NaSc3HgAs4 (P-43m)

This crystal was derived from NaY3HgP4 (P-43m; itself a randomly generated crystal) by replacing Y by Sc, then replacing P by As.

Method
PBE: plane-wave DFT, gave the structure
B3LYP: hybrid DFT, at the PBE geometry
SevenNet-0: machine-learned potential, relaxed for itself

Computing times, on virtual CPUs of a shared Intel Xeon (Granite Rapids) server
Method | k-points | One run
PBE | 5×5×5 | 51 s on 1 CPU
B3LYP | 3×3×3 | 3.4 min on 1 CPU
SevenNet-0 | n/a | under 1 s on 1 CPU
One run is the wall time to compute the 9-atom cell from scratch, at fixed geometry with those k-points, plus any analysis of its bands, orbitals and charges, which differs between methods.

Spin-orbit coupling is left out of the properties listed below, though the crystal holds Hg.

Properties
Property | Method and value
Band gap (eV) | PBE gives 0.60, B3LYP gives 1.61
Formation energy (eV/atom) | PBE gives −0.531, SevenNet-0 gives −0.566
Volume per atom (Å³) | PBE gives 27.62, SevenNet-0 gives 28.02
Bulk modulus (GPa) | PBE gives 47, SevenNet-0 gives 54
Harmonic-mean electron mass (m_e) | PBE gives 0.144
Harmonic-mean hole mass (m_e) | PBE gives 0.59
Shear modulus (GPa) | PBE gives 15, SevenNet-0 gives 21
Highest TO phonon at Γ (cm⁻¹) | PBE gives 295, SevenNet-0 gives 300

In PBE the gap is indirect; the valence edge is mainly As p and Sc d; the conduction edge is mainly Sc d and Hg s.

Stability
At 0 K, PBE finds no imaginary vibration at the zone centre.

Structure
Cubic, P-43m (No. 215), with a = 6.288 Å
Na 1b (1/2, 1/2, 1/2)
As 4e (0.252, 0.252, 0.252)
Sc 3c (0, 1/2, 1/2)
Hg 1a (0, 0, 0)

Hg has 4 As at 2.74 Å.